Relaxed structures from a DFT study of the aqueous equilibrium [ZrF3(H2O)5]⁺ + F⁻ ⇌ [ZrF4(H2O)4] + H2O

They can include metastable forms and fragments. Learned potentials proposed many of the starting structures.

A dissolved species (4 F, 4 H, 2 O and 1 Zr atoms, singlet), relaxed in B3LYP-D4 in a continuum of water:
11
pbc="F F F"
Zr 0.269 -0.895 0.175
F 0.488 -0.022 1.944
F -0.156 -0.924 -1.761
F -0.734 -2.477 0.766
F 2.015 -1.794 0.085
O -1.699 0.28 0.194
O 1.276 1.064 -0.47
H -2.11 0.608 -0.623
H -1.932 0.907 0.898
H 1.422 1.801 0.145
H 1.16 1.451 -1.353

A dissolved species (4 F, 6 H, 3 O and 1 Zr atoms, singlet), relaxed in B3LYP-D4 in a continuum of water:
14
pbc="F F F"
Zr 0.229 -0.047 -1.066
F 2.194 0.265 -0.932
F -0.417 -1.903 -1.397
F -0.926 1.47 -1.654
F 0.649 -0.127 -3.024
O -1.765 -0.214 0.175
O 0.9 -1.316 0.799
O 0.524 1.599 0.596
H -2.148 0.605 0.529
H -0.24 1.85 1.14
H 0.262 -1.948 1.168
H -1.82 -0.867 0.892
H 1.292 -0.856 1.56
H 1.266 1.489 1.213

A dissolved species (4 F, 8 H, 4 O and 1 Zr atoms, singlet), relaxed in B3LYP-D4 in a continuum of water:
17
pbc="F F F"
Zr -0.031 0.096 -0.076
F -1.471 1.472 0.189
F 0.769 0.595 -1.85
F 0.394 -0.02 1.887
F 0.257 -1.875 -0.364
O 2.372 -0.164 0.126
O -1.952 -1.058 0.856
O 1.044 2.201 0.323
O -1.662 -0.403 -1.764
H 1.99 2.086 0.509
H -1.731 -1.928 1.225
H -2.384 -0.947 -1.407
H 2.795 -0.557 -0.654
H 0.685 2.694 1.078
H -1.314 -0.896 -2.525
H -2.399 -0.576 1.57
H 2.637 -0.719 0.877

A dissolved species (4 F, 2 H, 1 O and 1 Zr atoms, singlet), relaxed in B3LYP-D4 in a continuum of water:
8
pbc="F F F"
Zr -0.417 -0.631 0.291
F 0.95 -1.677 -0.62
F -1.447 -2.152 0.975
F 0.064 0.084 2.041
F -1.895 0.108 -0.75
O 0.631 1.263 -0.438
H 1.527 1.478 -0.128
H 0.588 1.529 -1.372

A dissolved species with 12 outer waters (4 F, 28 H, 14 O and 1 Zr atoms, singlet), relaxed in B3LYP-D4 in a continuum of water:
47
pbc="F F F"
Zr -0.754 -2.113 1.049
F -0.63 -1.57 2.986
F -0.797 -2.399 -0.941
F -2.398 -3.168 1.353
F 0.466 -3.683 1.312
O -1.884 -0.278 0.694
O 1.051 -0.864 0.756
H -1.688 0.285 -0.118
H -2.185 0.349 1.431
H 1.165 0.009 1.229
H 1.619 -0.832 -0.066
O 3.17 -3.976 1.086
H 3.565 -3.381 1.742
H 2.202 -3.865 1.198
O 1.283 1.472 2.016
H 2.186 1.697 2.286
H 0.769 1.347 2.854
O 3.772 -3.141 -1.449
H 3.604 -3.463 -0.526
H 4.736 -3.146 -1.549
O 0 3.096 0.138
H -0.394 2.429 -0.472
H 0.481 2.563 0.809
O 0.194 -0.702 -2.801
H 1.122 -0.648 -2.475
H -0.201 -1.415 -2.257
O -0.356 0.848 4.085
H -0.419 -0.109 3.87
H -0.165 0.907 5.033
O -2.633 1.38 2.573
H -1.901 1.311 3.224
H -2.55 2.288 2.187
O -3.056 1.674 -3.39
H -3.058 2.588 -3.715
H -2.495 1.172 -4.033
O -1.386 0.108 -4.919
H -0.735 -0.181 -4.237
H -0.864 0.576 -5.587
O 2.571 -0.746 -1.435
H 3.09 -1.596 -1.483
H 3.221 -0.028 -1.42
O -1.237 1.175 -1.395
H -0.656 0.573 -1.922
H -1.951 1.442 -2.025
O -2.307 3.825 1.375
H -2.135 4.552 1.992
H -1.434 3.641 0.936

A dissolved species with 12 outer waters (4 F, 28 H, 14 O and 1 Zr atoms, singlet), relaxed in B3LYP-D4 in a continuum of water:
47
pbc="F F F"
Zr 0.362 -1.49 0.347
F 1.084 -1.151 2.186
F -0.351 -1.515 -1.527
F -0.621 -3.17 0.773
F 2.078 -2.364 -0.171
O -1.388 -0.358 1.066
O 1.065 0.526 -0.306
H -2.044 -0.017 0.379
H -1.203 0.418 1.678
H 1.334 1.172 0.415
H 0.395 1.014 -0.887
O 3.153 0.429 3.091
H 3.981 0.161 2.619
H 2.496 -0.26 2.865
O -4.978 2.227 0.224
H -4.864 3.154 -0.04
H -4.985 2.252 1.195
O -3.241 -3.531 -0.095
H -2.332 -3.408 0.246
H -3.807 -3.495 0.691
O -0.731 1.684 -1.822
H -1.603 1.349 -1.49
H -0.772 2.648 -1.73
O -3.986 -1.607 -1.971
H -3.728 -2.301 -1.32
H -3.315 -1.674 -2.688
O -2.995 0.592 -0.767
H -3.431 -0.177 -1.226
H -3.713 1.173 -0.42
O 4.607 -1.334 -0.622
H 3.785 -1.825 -0.423
H 4.28 -0.558 -1.137
O 5.441 -0.332 1.773
H 5.163 -0.684 0.887
H 6.017 0.422 1.574
O -1.853 -1.649 -3.779
H -1.799 -0.802 -4.248
H -1.227 -1.561 -3.029
O -0.816 1.698 2.633
H 0.074 1.99 2.323
H -1.404 2.453 2.474
O 1.718 2.161 1.665
H 2.356 1.63 2.222
H 2.146 3.009 1.472
O 3.369 0.763 -1.948
H 2.554 0.698 -1.404
H 3.729 1.641 -1.749

A dissolved species with 12 outer waters (4 F, 32 H, 16 O and 1 Zr atoms, singlet), relaxed in B3LYP-D4 in a continuum of water:
53
pbc="F F F"
Zr -0.959 0.133 -1.316
F -2.767 0.977 -1.463
F -0.175 0.669 -3.115
F -0.763 0.409 0.676
F -0.016 -1.71 -1.231
O 1.413 0.512 -0.934
O -2.506 -1.369 -0.321
O -0.605 2.435 -1.126
O -2.068 -1.147 -2.982
H 0.251 2.758 -1.489
H -2.106 -2.044 0.285
H -2.74 -1.67 -2.514
H 1.999 -0.138 -1.405
H -0.642 2.791 -0.198
H -1.459 -1.814 -3.392
H -3.172 -0.903 0.243
H 1.667 0.458 0.018
O -0.674 3.471 1.375
H -0.222 2.911 2.053
H -0.239 4.335 1.426
O 1.125 -2.335 1.116
H 0.836 -2.134 0.195
H 1.783 -3.043 1.035
O 2.098 0.162 1.722
H 1.816 -0.783 1.644
H 3.046 0.137 1.92
O -1.492 -3.174 1.477
H -1.844 -2.939 2.349
H -0.537 -2.936 1.511
O -4.172 -0.123 1.486
H -3.484 -0.046 2.184
H -4.845 -0.714 1.856
O 1.982 2.973 -1.988
H 2.004 2.072 -1.588
H 2.462 3.539 -1.366
O 1.57 2.723 5.623
H 1.179 2.351 4.797
H 1.767 1.948 6.17
O 0.464 1.791 3.271
H 1.074 1.205 2.762
H -0.332 1.239 3.42
O -0.106 -2.915 -3.708
H 0.119 -2.751 -2.771
H 0.49 -2.301 -4.19
O 1.493 -0.801 -4.581
H 1.752 -0.428 -5.436
H 0.88 -0.151 -4.164
O -1.835 0.087 3.051
H -1.636 -0.785 3.425
H -1.421 0.085 2.155
O 3.023 -1.169 -2.332
H 2.614 -1.058 -3.223
H 3.912 -0.793 -2.412

A dissolved species with 12 outer waters (4 F, 32 H, 16 O and 1 Zr atoms, singlet), relaxed in B3LYP-D4 in a continuum of water:
53
pbc="F F F"
Zr -0.631 0.406 -1.375
F -2.43 1.349 -1.381
F 0.084 1.131 -3.133
F -0.446 0.481 0.64
F 0.267 -1.412 -1.546
O 1.667 0.791 -0.963
O -2.187 -1.164 -0.506
O -0.225 2.701 -0.946
O -1.82 -0.65 -3.146
H 0.714 2.916 -1.059
H -1.779 -2.027 -0.24
H -2.286 -1.448 -2.852
H 2.301 0.075 -1.208
H -0.458 3.009 -0.03
H -1.218 -0.921 -3.882
H -2.61 -0.83 0.323
H 1.886 1.025 -0.028
O 2.429 1.35 1.62
H 1.715 1.55 2.276
H 3.093 2.047 1.73
O -1.131 -0.319 3.775
H -1.905 -0.272 3.166
H -0.521 -0.943 3.328
O -3.219 -0.192 1.901
H -3.343 0.761 1.641
H -4.093 -0.503 2.18
O 3.163 -1.34 1.346
H 3.013 -0.38 1.5
H 3.291 -1.406 0.377
O 0.472 -1.716 1.901
H 0.156 -0.924 1.412
H 1.447 -1.711 1.749
O -0.925 3.493 1.551
H -0.452 2.979 2.256
H -0.83 4.428 1.787
O 0.2 -0.885 -5.006
H 0.827 -1.514 -4.591
H 0.379 -0.042 -4.542
O 3.502 -1.209 -1.487
H 3.102 -1.753 -2.204
H 4.366 -0.923 -1.82
O 0.361 1.91 3.353
H 0.601 2.29 4.212
H -0.206 1.115 3.554
O -3.384 2.34 0.953
H -3.135 2.047 0.05
H -2.579 2.813 1.263
O 1.866 -2.48 -3.331
H 1.194 -2.221 -2.656
H 1.828 -3.447 -3.386
O -1.099 -3.461 0.525
H -0.437 -2.938 1.046
H -0.575 -3.983 -0.1
